Relaxed structures: P-3m1 Cs2PtC2(10-10) on P-4m2 AlInP2(112) [zincblende (110)]

3 cells of Cs2PtC2(10-10) on 2 of AlInP2(112), with [1-210] along [1-10]; the film is strained by +2.9% and +0.3% in the plane and −1.2% along its normal. The learned potential PET-MAD placed the film on the substrate, for up to three pairs of terminations. DFT then relaxed up to 6 Å on each side of the interface, with the rest of the substrate held and the rest of the film rigid, and the same atoms of each slab alone.

The interface (18 Al, 30 C, 30 Cs, 18 In, 36 P and 15 Pt atoms), relaxed in r2SCAN+rVV10:
147
Lattice="5.6563 0 0 0 16.0433 0 0 0 56" pbc="T T F"
P 4.181 5.844 7.125
P 4.181 13.866 7.125
P 3.98 2.04 7.287
P 3.98 10.062 7.287
In 5.264 7.989 7.804
In 5.264 16.011 7.804
Al 5.234 3.911 7.85
Al 5.234 11.933 7.85
Al 2.815 1.945 9.348
P 1.394 3.85 9.326
In 2.826 5.938 9.3
Al 2.815 9.967 9.348
P 1.394 11.872 9.326
In 2.826 13.959 9.3
P 1.422 0.022 9.519
P 1.422 8.043 9.519
P 4.225 1.855 11.302
P 4.225 9.877 11.302
In 5.631 3.963 11.444
Al 5.641 7.956 11.435
In 5.631 11.985 11.444
Al 5.641 15.978 11.435
P 4.2 6.053 11.471
P 4.2 14.075 11.471
P 1.414 7.875 13.326
P 1.414 15.897 13.326
In 2.828 1.949 13.416
Al 2.828 5.96 13.416
In 2.828 9.971 13.416
Al 2.828 13.982 13.416
P 1.414 4.045 13.506
P 1.414 12.067 13.506
P 4.242 5.881 15.331
P 4.242 13.903 15.331
Al 0 3.966 15.421
In 0 7.977 15.421
Al 0 11.988 15.421
In 0 15.998 15.421
P 4.242 2.051 15.511
P 4.242 10.073 15.511
P 1.414 3.887 17.336
P 1.414 11.908 17.336
Al 2.828 1.972 17.426
In 2.828 5.983 17.426
Al 2.828 9.993 17.426
In 2.828 14.004 17.426
P 1.414 0.057 17.516
P 1.414 8.079 17.516
P 4.196 1.881 19.381
In 5.627 3.968 19.406
Al 5.641 7.997 19.419
P 4.205 9.902 19.371
In 5.63 11.993 19.406
Al 5.638 16.023 19.418
P 4.225 6.076 19.541
P 4.225 14.102 19.541
P 1.42 7.906 21.336
P 1.4 15.935 21.347
P 1.387 4.073 21.533
Al 2.826 5.987 21.497
In 2.857 9.998 21.546
P 1.417 12.102 21.513
Al 2.829 14.023 21.498
In 2.839 1.981 21.56
Al 5.158 4.005 22.916
Al 5.221 12.059 22.927
In 5.206 16 23.029
In 5.269 7.945 23.06
P 3.973 5.887 23.573
P 3.975 13.899 23.579
P 4.237 10.118 23.711
P 4.157 2.095 23.778
Cs 1.964 4.491 26.293
Cs 2.015 15.42 26.319
Cs 1.846 10.07 26.392
C 4.771 1.047 28.009
Pt 4.76 3.078 28.021
C 4.745 5.114 28.014
C 4.728 6.394 27.999
Pt 4.708 8.427 28.022
C 4.701 10.463 28.039
C 4.722 11.743 28.025
Pt 4.756 13.777 28.023
C 4.778 15.809 28.02
Cs 1.928 1.701 29.628
Cs 1.895 7.023 29.59
Cs 1.908 12.421 29.628
Cs 4.745 4.617 31.241
Cs 4.743 9.944 31.246
Cs 4.75 15.304 31.244
C 2.007 1.135 32.846
Pt 1.953 3.177 32.843
C 1.901 5.213 32.841
C 2.007 6.482 32.846
Pt 1.953 8.525 32.843
C 1.901 10.561 32.841
C 2.007 11.83 32.846
Pt 1.953 13.872 32.843
C 1.901 15.909 32.841
Cs 4.811 1.719 34.447
Cs 4.811 7.066 34.447
Cs 4.811 12.414 34.447
Cs 1.939 4.622 36.064
Cs 1.939 9.969 36.064
Cs 1.939 15.317 36.064
C 4.835 1.135 37.669
Pt 4.781 3.177 37.666
C 4.729 5.213 37.664
C 4.835 6.482 37.669
Pt 4.781 8.525 37.666
C 4.729 10.561 37.664
C 4.835 11.83 37.669
Pt 4.781 13.872 37.666
C 4.729 15.909 37.664
Cs 1.983 1.719 39.27
Cs 1.983 7.066 39.27
Cs 1.983 12.414 39.27
Cs 4.767 4.622 40.887
Cs 4.767 9.969 40.887
Cs 4.767 15.317 40.887
C 2.007 1.135 42.492
Pt 1.953 3.177 42.489
C 1.901 5.213 42.487
C 2.007 6.482 42.492
Pt 1.953 8.525 42.489
C 1.901 10.561 42.487
C 2.007 11.83 42.492
Pt 1.953 13.872 42.489
C 1.901 15.909 42.487
Cs 4.811 1.719 44.093
Cs 4.811 7.066 44.093
Cs 4.811 12.414 44.093
Cs 1.989 4.611 45.651
Cs 1.989 9.959 45.651
Cs 1.989 15.307 45.651
C 4.813 0.145 47.292
C 4.814 1.421 47.279
Pt 4.812 3.462 47.294
C 4.813 5.493 47.292
C 4.814 6.769 47.279
Pt 4.812 8.81 47.294
C 4.813 10.841 47.292
C 4.814 12.117 47.279
Pt 4.812 14.158 47.294
Cs 1.992 1.623 48.829
Cs 1.992 6.971 48.829
Cs 1.992 12.319 48.829

The strained slab of P-3m1 Cs2PtC2(10-10) alone (30 C, 30 Cs and 15 Pt atoms), relaxed in r2SCAN+rVV10:
75
Lattice="5.6563 0 0 0 16.0433 0 0 0 35.84" pbc="T T F"
Cs 1.919 4.643 6.784
Cs 1.919 9.989 6.786
Cs 1.917 15.338 6.784
C 4.747 0.872 8.257
Pt 4.747 2.908 8.266
C 4.747 4.943 8.273
C 4.747 6.22 8.257
Pt 4.747 8.255 8.268
C 4.748 10.291 8.273
C 4.748 11.568 8.257
Pt 4.747 13.603 8.266
C 4.746 15.639 8.272
Cs 1.925 1.703 9.924
Cs 1.924 7.049 9.925
Cs 1.925 12.402 9.924
Cs 4.762 4.598 11.491
Cs 4.762 9.947 11.49
Cs 4.762 15.293 11.49
C 2.026 1.157 13.101
Pt 1.972 3.199 13.098
C 1.92 5.236 13.097
C 2.026 6.505 13.101
Pt 1.972 8.547 13.098
C 1.92 10.584 13.097
C 2.026 11.853 13.101
Pt 1.972 13.895 13.098
C 1.92 15.931 13.097
Cs 4.83 1.741 14.703
Cs 4.83 7.089 14.703
Cs 4.83 12.437 14.703
Cs 1.958 4.644 16.32
Cs 1.958 9.992 16.32
Cs 1.958 15.34 16.32
C 4.854 1.157 17.924
Pt 4.8 3.199 17.921
C 4.748 5.236 17.92
C 4.854 6.505 17.924
Pt 4.8 8.547 17.921
C 4.748 10.584 17.92
C 4.854 11.853 17.924
Pt 4.8 13.895 17.921
C 4.748 15.931 17.92
Cs 2.002 1.741 19.526
Cs 2.002 7.089 19.526
Cs 2.002 12.437 19.526
Cs 4.786 4.644 21.143
Cs 4.786 9.992 21.143
Cs 4.786 15.34 21.143
C 2.026 1.157 22.747
Pt 1.972 3.199 22.744
C 1.92 5.236 22.743
C 2.026 6.505 22.747
Pt 1.972 8.547 22.744
C 1.92 10.584 22.743
C 2.026 11.853 22.747
Pt 1.972 13.895 22.744
C 1.92 15.931 22.743
Cs 4.83 1.741 24.349
Cs 4.83 7.089 24.349
Cs 4.83 12.437 24.349
Cs 2.008 4.634 25.907
Cs 2.008 9.982 25.907
Cs 2.008 15.329 25.907
C 4.832 0.168 27.548
C 4.833 1.444 27.534
Pt 4.831 3.485 27.549
C 4.832 5.515 27.548
C 4.833 6.791 27.534
Pt 4.831 8.833 27.549
C 4.832 10.863 27.548
C 4.833 12.139 27.534
Pt 4.831 14.18 27.549
Cs 2.011 1.646 29.085
Cs 2.011 6.994 29.085
Cs 2.011 12.341 29.085
